Relaxed structures: Fm-3m Mg2Sn(111) on C2/m As2Te3(001)

6 cells of Mg2Sn(111) on 4 of As2Te3(001), with [1-21] along [010]; the film is strained by +2.5% and −2.5% in the plane and +0.2% along its normal. The learned potential PET-MAD placed the film on the substrate, for up to three pairs of terminations. DFT then relaxed up to 6 Å on each side of the interface, with the rest of the substrate held and the rest of the film rigid, and the same atoms of each slab alone.

The interface (48 As, 72 Mg, 36 Sn and 72 Te atoms), relaxed in r2SCAN+rVV10:
228
Lattice="-8.0433 0 0 0 -14.6534 0 0 0 64.8" pbc="T T F"
As -6.018 -7.676 6.568
As -1.996 -7.676 6.568
As -8.029 -0.349 6.568
As -4.007 -0.349 6.568
Te -8.04 -12.551 7.415
Te -4.019 -12.551 7.415
Te -6.029 -5.224 7.415
Te -2.008 -5.224 7.415
Te -8.029 -8.746 8.006
Te -4.008 -8.746 8.006
Te -6.018 -1.419 8.006
Te -1.997 -1.419 8.006
As -6.036 -13.354 9.385
As -2.014 -13.354 9.385
As -4.025 -6.027 9.385
As -0.003 -6.027 9.385
Te -6.032 -10.848 10.481
Te -2.01 -10.848 10.481
Te -4.021 -3.521 10.481
Te 0.001 -3.521 10.481
Te -4.023 -14.357 11.137
Te -0.002 -14.357 11.137
Te -6.034 -7.03 11.137
Te -2.012 -7.03 11.137
As -4.022 -11.829 12.233
As 0 -11.829 12.233
As -6.032 -4.503 12.233
As -2.011 -4.503 12.233
Te -4.022 -9.211 13.693
Te 0 -9.211 13.693
Te -6.032 -1.884 13.693
Te -2.011 -1.884 13.693
Te -6.032 -12.734 14.165
Te -2.011 -12.734 14.165
Te -4.022 -5.407 14.165
Te 0 -5.407 14.165
As -6.032 -10.3 15.191
As -2.011 -10.3 15.191
As -4.022 -2.974 15.191
As 0 -2.974 15.191
As -4.022 -14.109 16.445
As 0 -14.109 16.445
As -6.032 -6.782 16.445
As -2.011 -6.782 16.445
Te -4.022 -11.675 17.471
Te 0 -11.675 17.471
Te -6.032 -4.349 17.471
Te -2.011 -4.349 17.471
Te -4.022 -7.872 17.943
Te 0 -7.872 17.943
Te -6.032 -0.545 17.943
Te -2.011 -0.545 17.943
As -6.032 -12.58 19.402
As -2.011 -12.58 19.402
As -4.022 -5.253 19.402
As 0 -5.253 19.402
Te -6.032 -10.048 20.488
Te -2.011 -10.048 20.488
Te -4.022 -2.721 20.488
Te 0 -2.721 20.488
Te -4.022 -13.552 21.138
Te 0 -13.552 21.138
Te -6.032 -6.225 21.138
Te -2.011 -6.225 21.138
As -4.022 -11.02 22.223
As 0 -11.02 22.223
As -6.032 -3.693 22.223
As -2.011 -3.693 22.223
Te -4.022 -8.401 23.683
Te 0 -8.401 23.683
Te -6.032 -1.075 23.683
Te -2.011 -1.075 23.683
Te -6.032 -11.924 24.154
Te -2.011 -11.924 24.154
Te -4.022 -4.597 24.154
Te 0 -4.597 24.154
As -6.032 -9.491 25.181
As -2.011 -9.491 25.181
As -4.022 -2.164 25.181
As 0 -2.164 25.181
As -4.022 -13.299 26.435
As 0 -13.299 26.435
As -6.032 -5.972 26.435
As -2.011 -5.972 26.435
Te -4.022 -10.866 27.461
Te 0 -10.866 27.461
Te -6.032 -3.539 27.461
Te -2.011 -3.539 27.461
Te -6.032 -14.389 27.933
Te -2.011 -14.389 27.933
Te -4.022 -7.062 27.933
Te 0 -7.062 27.933
As -6.032 -11.77 29.392
As -2.011 -11.77 29.392
As -4.022 -4.443 29.392
As 0 -4.443 29.392
Te -5.986 -9.251 30.502
Te -1.978 -9.254 30.484
Te -4.089 -1.914 30.48
Te -0.004 -1.931 30.53
Te -8.031 -12.769 31.085
Te -4.054 -12.769 31.098
Te -2.011 -5.354 31.131
Te -6.006 -5.335 31.212
As -0.022 -10.252 32.12
As -4.078 -10.298 32.218
As -1.978 -2.768 32.206
As -5.951 -2.798 32.406
Te -0.005 -7.495 33.318
Te -2.193 -0.045 33.379
Te -3.976 -7.55 33.489
Te -6.018 -0.055 33.743
Te -1.944 -11.229 34.181
Te -0.08 -3.645 34.188
Te -5.976 -11.018 34.266
Te -4.107 -3.942 34.417
As -1.923 -8.647 34.83
As -0.195 -0.957 34.83
As -6.052 -8.454 34.968
As -3.3 -1.934 35.921
Mg -5.251 -0.22 36.483
Mg -1.252 -12.559 36.806
Mg -5.129 -5.388 36.835
Mg -1.127 -3.137 36.872
Mg -5.165 -10.445 37.035
Mg -1.162 -7.866 37.266
Sn -3.915 -7.916 37.929
Sn -7.814 -5.467 37.942
Sn -7.888 -0.507 37.856
Sn -3.846 -12.816 37.991
Sn -7.873 -10.304 37.994
Sn -3.894 -3.131 38.252
Mg -6.577 -12.749 38.928
Mg -2.498 -5.529 38.946
Mg -6.645 -2.964 38.932
Mg -2.552 -10.356 38.96
Mg -6.542 -7.889 38.986
Mg -2.569 -0.572 38.96
Mg -3.88 -12.745 40.878
Mg -7.901 -10.286 40.897
Mg -3.89 -7.871 40.881
Mg -7.877 -5.426 40.868
Mg -7.904 -0.51 40.894
Mg -3.865 -2.936 41.047
Sn -6.583 -12.737 41.912
Sn -2.562 -10.294 41.912
Sn -6.583 -7.852 41.912
Sn -2.562 -5.41 41.912
Sn -6.583 -2.968 41.912
Sn -2.562 -0.525 41.912
Mg -1.242 -12.736 42.889
Mg -5.264 -10.294 42.889
Mg -1.242 -7.852 42.889
Mg -5.264 -5.41 42.889
Mg -1.242 -2.967 42.889
Mg -5.264 -0.525 42.889
Mg -6.565 -12.735 44.831
Mg -2.543 -10.293 44.831
Mg -6.565 -7.851 44.831
Mg -2.543 -5.409 44.831
Mg -6.565 -2.966 44.831
Mg -2.543 -0.524 44.831
Sn -1.221 -12.737 45.81
Sn -5.243 -10.294 45.81
Sn -1.221 -7.852 45.81
Sn -5.243 -5.41 45.81
Sn -1.221 -2.968 45.81
Sn -5.243 -0.525 45.81
Mg -3.924 -12.736 46.787
Mg -7.945 -10.294 46.787
Mg -3.924 -7.852 46.787
Mg -7.945 -5.41 46.787
Mg -3.924 -2.967 46.787
Mg -7.945 -0.525 46.787
Mg -1.202 -12.735 48.729
Mg -5.224 -10.293 48.729
Mg -1.202 -7.851 48.729
Mg -5.224 -5.409 48.729
Mg -1.202 -2.966 48.729
Mg -5.224 -0.524 48.729
Sn -3.902 -12.737 49.708
Sn -7.924 -10.294 49.708
Sn -3.902 -7.852 49.708
Sn -7.924 -5.41 49.708
Sn -3.902 -2.968 49.708
Sn -7.924 -0.525 49.708
Mg -6.605 -12.736 50.684
Mg -2.583 -10.294 50.684
Mg -6.605 -7.852 50.684
Mg -2.583 -5.41 50.684
Mg -6.605 -2.967 50.684
Mg -2.583 -0.525 50.684
Mg -3.884 -12.735 52.627
Mg -7.905 -10.293 52.627
Mg -3.884 -7.851 52.627
Mg -7.905 -5.409 52.627
Mg -3.884 -2.966 52.627
Mg -7.905 -0.524 52.627
Sn -6.583 -12.737 53.606
Sn -2.562 -10.294 53.606
Sn -6.583 -7.852 53.606
Sn -2.562 -5.41 53.606
Sn -6.583 -2.968 53.606
Sn -2.562 -0.525 53.606
Mg -1.245 -12.738 54.614
Mg -5.267 -10.295 54.614
Mg -1.245 -7.853 54.614
Mg -5.267 -5.411 54.614
Mg -1.245 -2.969 54.614
Mg -5.267 -0.526 54.614
Mg -6.579 -12.737 56.494
Mg -2.557 -10.295 56.494
Mg -6.579 -7.853 56.494
Mg -2.557 -5.411 56.494
Mg -6.579 -2.968 56.494
Mg -2.557 -0.526 56.494
Sn -1.226 -12.74 57.587
Sn -5.247 -10.298 57.587
Sn -1.226 -7.856 57.587
Sn -5.247 -5.413 57.587
Sn -1.226 -2.971 57.587
Sn -5.247 -0.529 57.587
Mg -3.931 -12.739 58.242
Mg -7.953 -10.296 58.242
Mg -3.931 -7.854 58.242
Mg -7.953 -5.412 58.242
Mg -3.931 -2.97 58.242
Mg -7.953 -0.527 58.242

The strained slab of Fm-3m Mg2Sn(111) alone (72 Mg and 36 Sn atoms), relaxed in r2SCAN+rVV10:
108
Lattice="-8.0433 0 0 0 -14.6534 0 0 0 34.56" pbc="T T F"
Mg -1.182 -12.714 6.796
Mg -5.203 -10.271 6.797
Mg -1.182 -7.829 6.797
Mg -5.203 -5.386 6.796
Mg -1.182 -2.945 6.797
Mg -5.203 -0.503 6.797
Sn -3.888 -12.716 7.454
Sn -7.909 -10.273 7.455
Sn -3.888 -7.831 7.455
Sn -7.91 -5.388 7.455
Sn -3.888 -2.946 7.456
Sn -7.909 -0.504 7.454
Mg -6.572 -12.717 8.544
Mg -2.55 -10.275 8.545
Mg -6.572 -7.832 8.545
Mg -2.551 -5.39 8.545
Mg -6.572 -2.949 8.545
Mg -2.549 -0.505 8.545
Mg -3.86 -12.714 10.421
Mg -7.881 -10.272 10.421
Mg -3.86 -7.83 10.421
Mg -7.882 -5.388 10.421
Mg -3.86 -2.946 10.421
Mg -7.881 -0.503 10.421
Sn -6.568 -12.714 11.434
Sn -2.546 -10.271 11.434
Sn -6.568 -7.829 11.434
Sn -2.546 -5.387 11.434
Sn -6.568 -2.945 11.434
Sn -2.546 -0.502 11.434
Mg -1.227 -12.713 12.411
Mg -5.248 -10.271 12.411
Mg -1.227 -7.829 12.411
Mg -5.248 -5.387 12.411
Mg -1.227 -2.944 12.411
Mg -5.248 -0.502 12.411
Mg -6.549 -12.712 14.353
Mg -2.527 -10.27 14.353
Mg -6.549 -7.828 14.353
Mg -2.527 -5.386 14.353
Mg -6.549 -2.943 14.353
Mg -2.527 -0.501 14.353
Sn -1.205 -12.714 15.332
Sn -5.227 -10.271 15.332
Sn -1.205 -7.829 15.332
Sn -5.227 -5.387 15.332
Sn -1.205 -2.945 15.332
Sn -5.227 -0.502 15.332
Mg -3.908 -12.713 16.309
Mg -7.93 -10.271 16.309
Mg -3.908 -7.829 16.309
Mg -7.93 -5.387 16.309
Mg -3.908 -2.944 16.309
Mg -7.93 -0.502 16.309
Mg -1.187 -12.712 18.251
Mg -5.208 -10.27 18.251
Mg -1.187 -7.828 18.251
Mg -5.208 -5.386 18.251
Mg -1.187 -2.943 18.251
Mg -5.208 -0.501 18.251
Sn -3.887 -12.714 19.23
Sn -7.908 -10.271 19.23
Sn -3.887 -7.829 19.23
Sn -7.908 -5.387 19.23
Sn -3.887 -2.945 19.23
Sn -7.908 -0.502 19.23
Mg -6.589 -12.713 20.206
Mg -2.567 -10.271 20.206
Mg -6.589 -7.829 20.206
Mg -2.567 -5.387 20.206
Mg -6.589 -2.944 20.206
Mg -2.567 -0.502 20.206
Mg -3.868 -12.712 22.149
Mg -7.89 -10.27 22.149
Mg -3.868 -7.828 22.149
Mg -7.89 -5.386 22.149
Mg -3.868 -2.943 22.149
Mg -7.89 -0.501 22.149
Sn -6.568 -12.714 23.128
Sn -2.546 -10.271 23.128
Sn -6.568 -7.829 23.128
Sn -2.546 -5.387 23.128
Sn -6.568 -2.945 23.128
Sn -2.546 -0.502 23.128
Mg -1.23 -12.715 24.136
Mg -5.252 -10.273 24.136
Mg -1.23 -7.83 24.136
Mg -5.252 -5.388 24.136
Mg -1.23 -2.946 24.136
Mg -5.252 -0.504 24.136
Mg -6.564 -12.714 26.016
Mg -2.542 -10.272 26.016
Mg -6.564 -7.83 26.016
Mg -2.542 -5.388 26.016
Mg -6.564 -2.945 26.016
Mg -2.542 -0.503 26.016
Sn -1.21 -12.717 27.109
Sn -5.232 -10.275 27.109
Sn -1.21 -7.833 27.109
Sn -5.232 -5.391 27.109
Sn -1.21 -2.948 27.109
Sn -5.232 -0.506 27.109
Mg -3.915 -12.716 27.764
Mg -7.937 -10.274 27.764
Mg -3.915 -7.831 27.764
Mg -7.937 -5.389 27.764
Mg -3.915 -2.947 27.764
Mg -7.937 -0.505 27.764
